Relaxed structures: Fm-3m TiN(100) on Fd-3m Si(100)

8 cells of TiN(100) on 5 of Si(100), with [010] along [01-3]; the film is strained by +1.4% and +1.4% in the plane and −0.3% along its normal. The learned potential PET-MAD placed the film on the substrate, for up to three pairs of terminations. DFT then relaxed up to 6 Å on each side of the interface, with the rest of the substrate held and the rest of the film rigid, and the same atoms of each slab alone.

The strained slab of Fm-3m TiN(100) alone (48 N and 48 Ti atoms), relaxed in r2SCAN+rVV10:
96
Lattice="3.8403 7.6806 0 -7.6806 3.8403 0 0 0 24" pbc="T T F"
N -0.379 1.404 6.716
N -4.221 3.326 6.716
N -1.34 4.286 6.716
N 1.54 5.246 6.716
N -5.18 6.204 6.716
N -2.299 7.165 6.716
N 0.581 8.124 6.716
N -3.26 10.047 6.716
Ti -2.3 2.365 6.868
Ti 0.58 3.325 6.868
Ti -6.14 4.285 6.87
Ti -3.26 5.245 6.87
Ti -0.38 6.205 6.87
Ti 2.501 7.166 6.87
Ti -4.22 8.125 6.868
Ti -1.34 9.086 6.868
N -2.3 2.365 8.834
N 0.58 3.325 8.834
N -6.14 4.285 8.834
N -3.26 5.245 8.834
N -0.38 6.205 8.834
N 2.501 7.166 8.834
N -4.22 8.126 8.834
N -1.34 9.086 8.834
Ti -0.382 1.411 8.884
Ti -4.218 3.319 8.884
Ti -1.338 4.279 8.884
Ti 1.543 5.24 8.884
Ti -5.182 6.212 8.884
Ti -2.303 7.171 8.884
Ti 0.579 8.131 8.884
Ti -3.259 10.039 8.884
Ti -2.3 2.365 10.937
Ti 0.581 3.325 10.937
Ti -6.14 4.286 10.937
Ti -3.26 5.246 10.937
Ti -0.38 6.206 10.937
Ti 2.501 7.166 10.937
Ti -4.219 8.125 10.936
Ti -1.339 9.086 10.937
N -0.379 1.404 10.978
N -4.221 3.327 10.978
N -1.34 4.287 10.978
N 1.54 5.247 10.978
N -5.18 6.204 10.978
N -2.299 7.165 10.978
N 0.581 8.124 10.978
N -3.26 10.047 10.978
N -2.298 2.365 13.039
N 0.582 3.325 13.039
N -6.138 4.285 13.039
N -3.258 5.245 13.039
N -0.378 6.206 13.039
N 2.502 7.166 13.039
N -4.218 8.126 13.039
N -1.338 9.086 13.039
Ti -0.381 1.405 13.066
Ti -4.221 3.325 13.066
Ti -1.341 4.286 13.066
Ti 1.539 5.246 13.066
Ti -5.181 6.206 13.066
Ti -2.301 7.166 13.066
Ti 0.579 8.126 13.066
Ti -3.261 10.046 13.066
Ti -2.3 2.364 15.137
Ti 0.58 3.324 15.137
Ti -6.14 4.284 15.137
Ti -3.26 5.244 15.137
Ti -0.38 6.204 15.137
Ti 2.501 7.164 15.137
Ti -4.22 8.124 15.137
Ti -1.34 9.084 15.137
N -0.378 1.405 15.157
N -4.218 3.325 15.157
N -1.338 4.285 15.157
N 1.542 5.245 15.157
N -5.179 6.205 15.157
N -2.298 7.165 15.157
N 0.582 8.125 15.157
N -3.258 10.045 15.157
Ti -0.378 1.403 17.124
Ti -4.218 3.324 17.124
Ti -1.338 4.284 17.124
Ti 1.543 5.244 17.124
Ti -5.178 6.204 17.124
Ti -2.298 7.164 17.124
Ti 0.582 8.124 17.124
Ti -3.258 10.044 17.124
N -2.296 2.366 17.291
N 0.584 3.326 17.291
N -6.136 4.286 17.291
N -3.256 5.246 17.291
N -0.376 6.206 17.291
N 2.504 7.167 17.291
N -4.216 8.127 17.291
N -1.336 9.087 17.291
